Relaxed surfaces of HfN5Sc4 (I4/mmm)

Miller indices refer to the conventional cell with roughly a = 3.2 Å, c = 22.6 Å. A slab's termination, or an adsorbate's site, needn't be the most stable one. Unless it was free, the lattice is the bulk crystal's, which may come from another functional.

A (001) slab (1 Hf, 5 N and 4 Sc atoms), relaxed in r2SCAN with the first 2 atoms held:
10
Lattice="3.1825 0 0 0 3.1825 0 0 0 24.0559" pbc="T T F"
N 1.591 1.591 12.019
Sc 0 0 12.111
Sc 0 0 7.591
N 1.591 1.591 7.589
N 0 0 9.783
Hf 1.591 1.591 9.82
N 0 0 14.309
Sc 1.591 1.591 14.32
Sc 0 0 16.49
N 1.591 1.591 16.503

A (001) slab (1 Hf, 5 N and 4 Sc atoms), relaxed in r2SCAN:
10
Lattice="3.1825 0 0 0 3.1825 0 0 0 24.033" pbc="T T F"
Sc 0 0 7.579
N 1.591 1.591 7.559
Sc 1.591 1.591 9.734
N 0 0 9.782
Hf 0 0 12.016
N 1.591 1.591 12.016
N 0 0 14.251
Sc 1.591 1.591 14.299
Sc 0 0 16.454
N 1.591 1.591 16.474

A (110) slab (5 Hf, 25 N and 20 Sc atoms), relaxed in r2SCAN:
50
Lattice="4.5008 0 0 -2.2504 11.2443 0 0 0 24.0015" pbc="T T F"
N 2.25 0 7.547
N 0 2.191 7.516
N 2.25 4.491 7.521
N 0 6.753 7.521
N 2.25 9.053 7.516
Hf 0 0 7.616
Sc 2.25 2.297 7.564
Sc 0 4.522 7.567
Sc 2.25 6.723 7.567
Sc 0 8.947 7.564
N 0 0 9.713
N 2.25 2.226 9.731
N 0 4.498 9.723
N 2.25 6.747 9.723
N 0 9.018 9.731
Hf 2.25 0 9.799
Sc 0 2.309 9.77
Sc 2.25 4.513 9.761
Sc 0 6.732 9.761
Sc 2.25 8.936 9.77
Hf 0 0 12.001
N 2.25 0 12.001
N 0 2.228 12.001
Sc 2.25 2.306 12.001
Sc 0 4.517 12.001
N 2.25 4.499 12.001
N 0 6.745 12.001
Sc 2.25 6.728 12.001
Sc 0 8.939 12.001
N 2.25 9.017 12.001
Hf 2.25 0 14.203
Sc 0 2.309 14.231
Sc 2.25 4.513 14.241
Sc 0 6.732 14.241
Sc 2.25 8.936 14.231
N 0 0 14.289
N 2.25 2.226 14.271
N 0 4.498 14.279
N 2.25 6.747 14.279
N 0 9.018 14.271
Hf 0 0 16.385
Sc 2.25 2.297 16.437
Sc 0 4.522 16.434
Sc 2.25 6.723 16.434
Sc 0 8.947 16.437
N 2.25 0 16.455
N 0 2.191 16.485
N 2.25 4.491 16.48
N 0 6.753 16.48
N 2.25 9.053 16.485

A (112) slab (5 Hf, 25 N and 20 Sc atoms), relaxed in r2SCAN with the first 18 atoms held:
50
Lattice="4.5008 0 0 0 11.4673 0 0 0 25.6036" pbc="T T F"
Sc 0 3.545 11.045
N 2.25 3.523 11.041
N 0 5.736 11.484
Sc 2.25 5.714 11.479
Sc 0 7.882 11.913
N 2.25 7.972 11.931
N 0 10.142 12.366
Hf 2.25 10.142 12.366
N 2.25 0.846 12.8
Sc 0 0.936 12.818
N 0 3.082 13.248
Sc 2.25 3.104 13.252
Sc 0 5.272 13.686
N 2.25 5.294 13.69
Sc 2.25 7.44 14.12
N 0 7.53 14.138
Hf 0 9.701 14.572
N 2.25 9.701 14.572
Sc 0 9.06 7.547
N 2.25 9.09 7.503
N 0 11.082 8.008
Hf 2.25 11.097 8.104
N 2.25 1.774 8.408
Sc 0 1.836 8.483
N 0 3.965 8.863
Sc 2.25 3.964 8.915
N 2.25 6.112 9.319
Sc 0 6.062 9.351
Sc 2.25 8.249 9.562
N 0 8.39 9.575
N 2.25 10.611 10.145
Hf 0 10.599 10.23
N 0 1.313 10.586
Sc 2.25 1.39 10.656
N 0 0.414 15.033
Sc 2.25 0.495 14.989
Sc 0 2.641 15.421
N 2.25 2.623 15.46
N 0 4.879 16.053
Sc 2.25 4.88 16.062
Sc 0 7.096 16.256
N 2.25 7.162 16.309
N 0 9.259 16.748
Hf 2.25 9.285 16.655
Sc 0 0.014 17.156
N 2.25 11.38 17.191
N 0 2.128 17.618
Sc 2.25 2.143 17.576
Sc 0 4.13 18.075
N 2.25 4.163 18.087
